Relaxed structures: P21/m ZrSe3(001) on R-3m KLaO2(10-14)

4 cells of ZrSe3(001) on 3 of KLaO2(10-14), with [010] along [20-2-1]; the film is strained by +2.5% and −0.2% in the plane and +0.2% along its normal. The learned potential PET-MAD placed the film on the substrate, for up to three pairs of terminations. DFT then relaxed up to 6 Å on each side of the interface, with the rest of the substrate held and the rest of the film rigid, and the same atoms of each slab alone.

The interface (21 K, 21 La, 42 O, 72 Se and 24 Zr atoms), relaxed in r2SCAN+rVV10:
180
Lattice="0 7.5034 0 -11.1099 0 0 0 0 57.6" pbc="T T F"
K -11.106 4.115 6.663
K -7.402 4.115 6.663
K -3.699 4.115 6.663
La -7.407 0.26 6.823
La -3.704 0.26 6.823
La -0.001 0.26 6.823
O -9.26 6.309 6.758
O -5.557 6.309 6.758
O -1.853 6.309 6.758
O -9.259 1.926 7.008
O -5.556 1.926 7.008
O -1.853 1.926 7.008
O -11.108 0.546 9.158
O -7.404 0.546 9.158
O -3.701 0.546 9.158
La -9.261 2.17 9.364
La -5.558 2.17 9.364
La -1.855 2.17 9.364
K -9.257 5.883 9.425
K -5.553 5.883 9.425
K -1.85 5.883 9.425
O -7.408 3.742 9.604
O -3.704 3.742 9.604
O -0.001 3.742 9.604
O -9.258 2.35 11.839
O -5.555 2.35 11.839
O -1.852 2.35 11.839
K -7.407 0.192 12.034
K -3.703 0.192 12.034
K 0 0.192 12.034
La -7.407 3.944 12.034
La -3.703 3.944 12.034
La 0 3.944 12.034
O -9.258 5.538 12.229
O -5.555 5.538 12.229
O -1.852 5.538 12.229
O -7.407 4.178 14.474
O -3.703 4.178 14.474
O 0 4.178 14.474
K -9.258 2.02 14.669
K -5.555 2.02 14.669
K -1.852 2.02 14.669
La -9.258 5.772 14.669
La -5.555 5.772 14.669
La -1.852 5.772 14.669
O -7.407 7.366 14.865
O -3.703 7.366 14.865
O 0 7.366 14.865
O -9.258 6.005 17.109
O -5.555 6.005 17.109
O -1.852 6.005 17.109
La -7.407 0.096 17.305
La -3.703 0.096 17.305
La 0 0.096 17.305
K -7.407 3.848 17.305
K -3.703 3.848 17.305
K 0 3.848 17.305
O -9.258 1.69 17.5
O -5.555 1.69 17.5
O -1.852 1.69 17.5
O -11.108 0.314 19.749
O -7.405 0.317 19.75
O -3.703 0.317 19.75
K -9.267 5.661 19.929
K -5.553 5.665 19.911
K -1.84 5.661 19.929
La -9.259 1.884 19.974
La -5.554 1.893 19.965
La -1.849 1.884 19.975
O -11.108 3.512 20.222
O -7.41 3.518 20.195
O -3.697 3.518 20.195
O -9.25 2.125 22.342
O -5.552 2.147 22.33
O -1.855 2.125 22.342
La -7.398 3.787 22.527
La -3.708 3.787 22.527
La -11.108 3.759 22.555
O -9.265 5.239 22.592
O -5.553 5.248 22.557
O -1.84 5.239 22.592
K -7.398 7.475 22.64
K -3.707 7.475 22.639
K -11.104 7.444 22.706
Se -7.104 2.377 25.749
Se -9.475 2.399 25.794
Se -3.903 2.369 25.753
Se -1.533 2.404 25.787
Se -9.468 6.149 25.796
Se -7.105 6.114 25.762
Se -3.899 6.105 25.762
Se -1.538 6.152 25.794
Zr -8.28 0.507 27.411
Zr -2.722 0.505 27.41
Zr -8.283 4.267 27.414
Zr -2.72 4.266 27.416
Se -11.058 0.513 28.339
Se -5.503 0.513 28.335
Se -11.058 4.266 28.341
Se -5.503 4.265 28.337
Se -8.276 2.387 29.394
Se -2.724 2.385 29.394
Se -8.277 6.141 29.398
Se -2.724 6.14 29.398
Zr -11.058 2.389 30.319
Zr -5.503 2.389 30.319
Zr -11.058 6.141 30.319
Zr -5.503 6.141 30.319
Se -9.877 0.432 31.953
Se -4.322 0.432 31.953
Se -6.658 0.59 31.99
Se -1.103 0.59 31.99
Se -9.877 4.184 31.953
Se -4.322 4.184 31.953
Se -6.658 4.342 31.99
Se -1.103 4.342 31.99
Se -8.393 2.309 35.219
Se -2.838 2.309 35.219
Se -8.393 6.061 35.219
Se -2.838 6.061 35.219
Se -10.729 2.473 35.26
Se -5.174 2.473 35.26
Se -10.729 6.224 35.26
Se -5.174 6.224 35.26
Zr -9.548 0.516 36.894
Zr -3.993 0.516 36.894
Zr -9.548 4.268 36.894
Zr -3.993 4.268 36.894
Se -6.773 0.512 37.825
Se -1.218 0.512 37.825
Se -6.773 4.264 37.825
Se -1.218 4.264 37.825
Se -9.545 2.391 38.872
Se -3.99 2.391 38.872
Se -9.545 6.143 38.872
Se -3.99 6.143 38.872
Zr -6.768 2.389 39.805
Zr -1.213 2.389 39.805
Zr -6.768 6.141 39.805
Zr -1.213 6.141 39.805
Se -5.587 0.432 41.439
Se -0.032 0.432 41.439
Se -5.587 4.184 41.439
Se -0.032 4.184 41.439
Se -7.923 0.59 41.476
Se -2.368 0.59 41.476
Se -7.923 4.342 41.476
Se -2.368 4.342 41.476
Se -9.659 2.309 44.705
Se -4.104 2.309 44.705
Se -6.439 2.473 44.746
Se -0.885 2.473 44.746
Se -9.659 6.061 44.705
Se -4.104 6.061 44.705
Se -6.439 6.224 44.746
Se -0.885 6.224 44.746
Zr -10.813 0.516 46.38
Zr -5.258 0.516 46.38
Zr -10.813 4.268 46.38
Zr -5.258 4.268 46.38
Se -8.038 0.514 47.32
Se -2.483 0.514 47.32
Se -8.038 4.266 47.32
Se -2.483 4.266 47.32
Se -10.811 2.392 48.347
Se -5.256 2.392 48.347
Se -10.811 6.144 48.347
Se -5.256 6.144 48.347
Zr -8.038 2.391 49.298
Zr -2.483 2.391 49.298
Zr -8.038 6.142 49.298
Zr -2.483 6.142 49.298
Se -9.207 0.507 50.936
Se -6.867 0.523 50.938
Se -3.652 0.507 50.936
Se -1.312 0.523 50.938
Se -9.207 4.258 50.936
Se -6.867 4.275 50.938
Se -3.652 4.258 50.936
Se -1.312 4.275 50.938

The strained slab of P21/m ZrSe3(001) alone (72 Se and 24 Zr atoms), relaxed in r2SCAN+rVV10:
96
Lattice="0 7.5034 0 -11.1099 0 0 0 0 38.4" pbc="T T F"
Se -9.451 2.422 6.627
Se -7.102 2.421 6.624
Se -3.897 2.422 6.627
Se -1.547 2.421 6.625
Se -9.451 6.174 6.627
Se -7.102 6.173 6.624
Se -3.897 6.174 6.627
Se -1.547 6.173 6.624
Zr -8.275 0.546 8.261
Zr -2.72 0.546 8.261
Zr -8.275 4.297 8.261
Zr -2.72 4.297 8.261
Se -11.055 0.546 9.191
Se -5.5 0.546 9.191
Se -11.054 4.298 9.191
Se -5.5 4.298 9.191
Se -8.275 2.422 10.246
Se -2.72 2.422 10.245
Se -8.275 6.173 10.246
Se -2.72 6.173 10.245
Zr -11.055 2.422 11.171
Zr -5.5 2.422 11.171
Zr -11.055 6.173 11.171
Zr -5.5 6.173 11.171
Se -9.874 0.465 12.805
Se -4.319 0.465 12.805
Se -6.655 0.623 12.842
Se -1.1 0.623 12.842
Se -9.874 4.216 12.805
Se -4.319 4.216 12.805
Se -6.655 4.374 12.842
Se -1.1 4.374 12.842
Se -8.39 2.341 16.071
Se -2.835 2.341 16.071
Se -10.726 2.505 16.112
Se -5.171 2.505 16.112
Se -8.39 6.093 16.071
Se -2.835 6.093 16.071
Se -10.726 6.257 16.112
Se -5.171 6.257 16.112
Zr -9.544 0.549 17.746
Zr -3.99 0.549 17.746
Zr -9.544 4.301 17.746
Zr -3.99 4.301 17.746
Se -6.769 0.545 18.677
Se -1.215 0.545 18.677
Se -6.769 4.296 18.677
Se -1.215 4.296 18.677
Se -9.541 2.424 19.724
Se -3.986 2.424 19.724
Se -9.541 6.175 19.724
Se -3.986 6.175 19.724
Zr -6.765 2.422 20.657
Zr -1.21 2.422 20.657
Zr -6.765 6.173 20.657
Zr -1.21 6.173 20.657
Se -5.584 0.465 22.291
Se -0.029 0.465 22.291
Se -7.92 0.623 22.328
Se -2.365 0.623 22.328
Se -5.584 4.216 22.291
Se -0.029 4.216 22.291
Se -7.92 4.374 22.328
Se -2.365 4.374 22.328
Se -9.655 2.341 25.557
Se -4.101 2.341 25.557
Se -6.436 2.505 25.598
Se -0.881 2.505 25.598
Se -9.655 6.093 25.557
Se -4.101 6.093 25.557
Se -6.436 6.257 25.598
Se -0.881 6.257 25.598
Zr -10.81 0.549 27.232
Zr -5.255 0.549 27.232
Zr -10.81 4.301 27.232
Zr -5.255 4.301 27.232
Se -8.035 0.546 28.172
Se -2.48 0.546 28.172
Se -8.035 4.298 28.172
Se -2.48 4.298 28.172
Se -10.808 2.425 29.2
Se -5.253 2.425 29.2
Se -10.808 6.176 29.2
Se -5.253 6.176 29.2
Zr -8.035 2.423 30.15
Zr -2.48 2.423 30.15
Zr -8.035 6.175 30.15
Zr -2.48 6.175 30.15
Se -9.204 0.539 31.788
Se -3.649 0.539 31.788
Se -6.864 0.555 31.79
Se -1.309 0.555 31.79
Se -9.204 4.291 31.788
Se -6.864 4.307 31.79
Se -3.649 4.291 31.788
Se -1.309 4.307 31.79
